Relaxed crystal structures

MoSb2S (P21/m), relaxed in r2SCAN:
{"group": "P2_1/m", "cell": {"a": 6.567, "b": 3.247, "c": 9.58, "beta": 105.47}, "sites": [["Mo", "2e", 0.8348, 0.25, 1.0088], ["S", "2e", 0.0023, 0.25, 0.8169], ["Sb", "2e", 0.5033, 0.25, 0.153], ["Sb", "2e", 0.6739, 0.25, 0.4608]]}

MoSb2S (P-1), relaxed in r2SCAN:
{"group": "P-1", "cell": {"a": 6.588, "b": 6.46, "c": 9.358, "alpha": 80.22, "beta": 94.23, "gamma": 89.98}, "sites": [["Mo", "2i", 0.1699, 0.1227, 0.0115], ["Mo", "2i", 0.1691, 0.6211, 0.0116], ["Sb", "2i", 0.5751, 0.0883, 0.1522], ["Sb", "2i", 0.5758, 0.5858, 0.1529], ["Sb", "2i", 0.7026, 0.9879, 0.4556], ["Sb", "2i", 0.7031, 0.5341, 0.4566], ["S", "2i", 0.0855, 0.8293, 0.1855], ["S", "2i", 0.0849, 0.3289, 0.1861]]}

MoAs2S (P-1), relaxed in r2SCAN:
{"group": "P-1", "cell": {"a": 6.294, "b": 6.298, "c": 8.389, "alpha": 79.23, "beta": 92.1, "gamma": 90.01}, "sites": [["Mo", "2i", 0.1788, 0.1224, 0.0115], ["Mo", "2i", 0.1799, 0.6224, 0.0088], ["As", "2i", 0.5676, 0.0827, 0.1513], ["As", "2i", 0.5675, 0.5912, 0.1511], ["As", "2i", 0.6719, 0.9645, 0.4431], ["As", "2i", 0.6717, 0.5643, 0.4424], ["S", "2i", 0.083, 0.8219, 0.2081], ["S", "2i", 0.0824, 0.3242, 0.2087]]}

MoSb2Te (P-1), relaxed in r2SCAN:
{"group": "P-1", "cell": {"a": 6.684, "b": 6.878, "c": 9.615, "alpha": 79.7, "beta": 93.07, "gamma": 90.01}, "sites": [["Mo", "2i", 0.1762, 0.123, 0.0093], ["Mo", "2i", 0.1772, 0.6225, 0.0084], ["Sb", "2i", 0.572, 0.0887, 0.1385], ["Sb", "2i", 0.5722, 0.5917, 0.1388], ["Sb", "2i", 0.6869, 0.9757, 0.4387], ["Sb", "2i", 0.6869, 0.5552, 0.4386], ["Te", "2i", 0.0941, 0.821, 0.2143], ["Te", "2i", 0.0915, 0.3217, 0.2145]]}

MoP2S (P-1), relaxed in r2SCAN:
{"group": "P-1", "cell": {"a": 6.125, "b": 6.247, "c": 7.77, "alpha": 78.49, "beta": 90.03, "gamma": 90.03}, "sites": [["Mo", "2i", 0.1828, 0.1217, 0.0132], ["Mo", "2i", 0.1856, 0.623, 0.0077], ["P", "2i", 0.5607, 0.0793, 0.1515], ["P", "2i", 0.5611, 0.5942, 0.1508], ["P", "2i", 0.6476, 0.9528, 0.4319], ["P", "2i", 0.6471, 0.582, 0.4309], ["S", "2i", 0.0784, 0.8164, 0.2266], ["S", "2i", 0.0771, 0.3207, 0.2276]]}

MoAs2Se (P-1), relaxed in r2SCAN:
{"group": "P-1", "cell": {"a": 6.322, "b": 6.476, "c": 8.435, "alpha": 79.01, "beta": 91.23, "gamma": 90.02}, "sites": [["Mo", "2i", 0.18, 0.1225, 0.011], ["Mo", "2i", 0.182, 0.6225, 0.0082], ["As", "2i", 0.5654, 0.084, 0.1457], ["As", "2i", 0.5658, 0.5928, 0.1456], ["As", "2i", 0.6648, 0.9612, 0.4356], ["As", "2i", 0.6646, 0.5716, 0.435], ["Se", "2i", 0.0857, 0.8181, 0.2234], ["Se", "2i", 0.0822, 0.3204, 0.2239]]}

MoAs2S (P-1), relaxed in HSE06+D3:
{"group": "P-1", "cell": {"a": 6.155, "b": 6.135, "c": 8.189, "alpha": 100.78, "beta": 93.35, "gamma": 90.02}, "sites": [["Mo", "2i", 0.1803, 0.1289, 0.0127], ["Mo", "2i", 0.1802, 0.6267, 0.0097], ["As", "2i", 0.5709, 0.1603, 0.1541], ["As", "2i", 0.5702, 0.6662, 0.1537], ["As", "2i", 0.6857, 0.1888, 0.4475], ["As", "2i", 0.6836, 0.784, 0.4472], ["S", "2i", 0.0857, 0.9269, 0.2134], ["S", "2i", 0.0873, 0.43, 0.2154]]}

MoAs2Se (P-1), relaxed in HSE06+D3:
{"group": "P-1", "cell": {"a": 6.158, "b": 6.331, "c": 8.246, "alpha": 101.07, "beta": 92.41, "gamma": 90.04}, "sites": [["Mo", "2i", 0.1809, 0.1293, 0.013], ["Mo", "2i", 0.1813, 0.6259, 0.0085], ["As", "2i", 0.5692, 0.1582, 0.1478], ["As", "2i", 0.5686, 0.6652, 0.1474], ["As", "2i", 0.6806, 0.1795, 0.4383], ["As", "2i", 0.6782, 0.7886, 0.4381], ["Se", "2i", 0.0881, 0.93, 0.2278], ["Se", "2i", 0.0901, 0.4345, 0.2315]]}

MoAs2S (P-1), relaxed in r2SCAN:
{"group": "P-1", "cell": {"a": 6.28, "b": 6.33, "c": 16.505, "alpha": 90.02, "beta": 92.39, "gamma": 90.02}, "sites": [["Mo", "2i", 0.1753, 0.0003, 0.2566], ["Mo", "2i", 0.1756, 0.4998, 0.2551], ["Mo", "2i", 0.8181, 0.7492, 0.2447], ["Mo", "2i", 0.817, 0.2511, 0.2461], ["As", "2i", 0.5653, 0.9955, 0.3258], ["As", "2i", 0.5652, 0.504, 0.3258], ["As", "2i", 0.6714, 0.9494, 0.4714], ["As", "2i", 0.6712, 0.5508, 0.4712], ["As", "2i", 0.4276, 0.754, 0.1752], ["As", "2i", 0.4275, 0.2467, 0.1753], ["As", "2i", 0.3204, 0.8031, 0.0299], ["As", "2i", 0.322, 0.1975, 0.0301], ["S", "2i", 0.0816, 0.7488, 0.3545], ["S", "2i", 0.081, 0.2514, 0.3548], ["S", "2i", 0.9119, 0.0013, 0.147], ["S", "2i", 0.9115, 0.4988, 0.1461]]}
